Relaxed structures: Pnma SrGd2O4(100) on P63/mmc MoTe2(0001)

1 cell of SrGd2O4(100) on 4 of MoTe2(0001), with [010] along [11-20]; the film is strained by +2.8% and +2.5% in the plane and −0.9% along its normal. The learned potential PET-MAD placed the film on the substrate, for up to three pairs of terminations. DFT then relaxed up to 6 Å on each side of the interface, with the rest of the substrate held and the rest of the film rigid, and the same atoms of each slab alone.

The interface (16 Gd, 16 Mo, 32 O, 8 Sr and 32 Te atoms), relaxed in r2SCAN+rVV10:
104
Lattice="3.5458 0 0 0 12.2831 0 0 0 60.48" pbc="T T F"
Te 1.768 1.024 6.867
Te 3.541 4.094 6.867
Te 1.768 7.165 6.867
Te 3.541 10.236 6.867
Mo 3.539 2.048 8.657
Mo 1.766 5.119 8.657
Mo 3.539 8.19 8.657
Mo 1.766 11.26 8.657
Te 1.767 1.024 10.451
Te 3.54 4.094 10.451
Te 1.767 7.165 10.451
Te 3.54 10.236 10.451
Te 0 2.047 13.928
Te 1.773 5.118 13.928
Te 0 8.189 13.928
Te 1.773 11.259 13.928
Mo 1.773 1.024 15.724
Mo 0 4.094 15.724
Mo 1.773 7.165 15.724
Mo 0 10.236 15.724
Te 0 2.047 17.519
Te 1.773 5.118 17.519
Te 0 8.189 17.519
Te 1.773 11.259 17.519
Te 1.773 1.024 21.048
Te 0 4.094 21.048
Te 1.773 7.165 21.048
Te 0 10.236 21.048
Mo 0 2.047 22.843
Mo 1.773 5.118 22.843
Mo 0 8.189 22.843
Mo 1.773 11.259 22.843
Te 1.773 1.024 24.639
Te 0 4.094 24.639
Te 1.773 7.165 24.639
Te 0 10.236 24.639
Te 3.536 2.107 28.116
Te 3.536 8.188 28.111
Te 1.763 11.287 28.108
Te 1.763 5.148 28.151
Mo 1.763 1.084 29.897
Mo 3.536 4.13 29.946
Mo 1.763 7.202 29.928
Mo 3.535 10.224 29.89
Te 1.762 11.297 31.61
Te 3.536 2.077 31.724
Te 1.763 5.164 31.75
Te 3.536 8.203 31.745
Sr 3.533 10.847 34.456
O 1.759 9.057 34.575
O 1.759 0.263 35.306
Gd 3.532 7.998 35.809
O 3.532 5.805 35.944
Gd 3.532 1.842 35.981
O 1.759 3.02 36.562
O 3.532 10.176 36.823
Gd 1.759 5.285 37.218
O 1.759 7.66 37.323
Gd 1.759 11.41 37.415
O 3.531 0.74 37.85
O 3.532 4.454 38.724
Sr 1.759 2.499 39.131
Sr 3.532 8.453 39.104
O 1.758 10.689 39.491
O 1.76 6.881 40.286
Gd 3.531 11.501 40.73
O 3.532 1.496 40.821
Gd 3.533 5.326 40.857
O 1.76 4.084 41.529
O 3.531 9.336 41.62
Gd 1.76 8.089 42.286
O 1.758 11.921 42.323
Gd 1.76 1.914 42.415
O 3.532 6.536 42.86
O 3.531 2.612 43.696
Sr 1.759 4.947 44.049
Sr 3.531 11.086 44.073
O 1.761 8.755 44.427
O 1.758 0.39 45.267
Gd 3.533 8.054 45.707
Gd 3.532 1.944 45.837
O 3.532 5.776 45.801
O 1.759 3.188 46.506
O 3.533 10.218 46.599
O 1.761 7.634 47.301
Gd 1.76 11.463 47.267
Gd 1.76 5.359 47.395
O 3.532 0.736 47.836
O 3.533 4.612 48.612
Sr 1.762 2.293 49.003
Sr 3.531 8.636 48.972
O 1.758 10.619 49.364
O 1.757 6.85 50.246
Gd 3.534 5.245 50.699
O 3.535 1.524 50.755
Gd 3.533 11.438 50.884
O 1.761 4.044 51.25
O 3.532 9.142 51.518
Gd 1.76 7.96 52.059
O 1.76 11.983 52.076
Gd 1.76 1.876 52.247
O 3.53 6.409 52.79
O 3.535 2.971 53.437
Sr 1.764 4.658 53.675

The strained slab of Pnma SrGd2O4(100) alone (16 Gd, 32 O and 8 Sr atoms), relaxed in r2SCAN+rVV10:
56
Lattice="3.5458 0 0 0 12.2831 0 0 0 33.6" pbc="T T F"
Sr 3.528 10.855 7.145
O 1.756 9.152 7.335
O 1.756 0.304 7.997
Gd 3.53 8.049 8.544
Gd 3.529 1.873 8.745
O 3.53 5.853 8.724
O 1.756 3.052 9.318
O 3.529 10.223 9.538
Gd 1.757 5.335 9.977
O 1.757 7.718 10.07
Gd 1.756 11.428 10.132
O 3.529 0.764 10.591
O 3.528 4.478 11.478
Sr 3.529 8.487 11.841
Sr 1.755 2.531 11.877
O 1.754 10.722 12.218
O 1.756 6.91 13.023
Gd 3.526 11.53 13.467
O 3.528 1.524 13.558
Gd 3.528 5.355 13.594
O 1.756 4.113 14.266
O 3.527 9.365 14.357
Gd 1.756 8.118 15.024
O 1.754 11.949 15.06
Gd 1.755 1.943 15.152
O 3.528 6.564 15.597
O 3.527 2.641 16.433
Sr 1.755 4.976 16.786
Sr 3.527 11.115 16.811
O 1.757 8.784 17.164
O 1.754 0.418 18.004
Gd 3.529 8.082 18.444
O 3.528 5.805 18.538
Gd 3.528 1.973 18.574
O 1.754 3.217 19.243
O 3.529 10.247 19.336
O 1.756 7.663 20.038
Gd 1.756 11.492 20.004
Gd 1.756 5.388 20.132
O 3.528 0.765 20.573
O 3.528 4.641 21.349
Sr 1.758 2.322 21.74
Sr 3.527 8.664 21.709
O 1.754 10.648 22.101
O 1.753 6.878 22.983
Gd 3.53 5.273 23.436
O 3.53 1.553 23.492
Gd 3.529 11.467 23.621
O 1.757 4.072 23.987
O 3.527 9.171 24.255
Gd 1.755 7.988 24.796
O 1.756 12.012 24.813
Gd 1.755 1.905 24.984
O 3.525 6.437 25.527
O 3.531 3 26.174
Sr 1.76 4.687 26.412
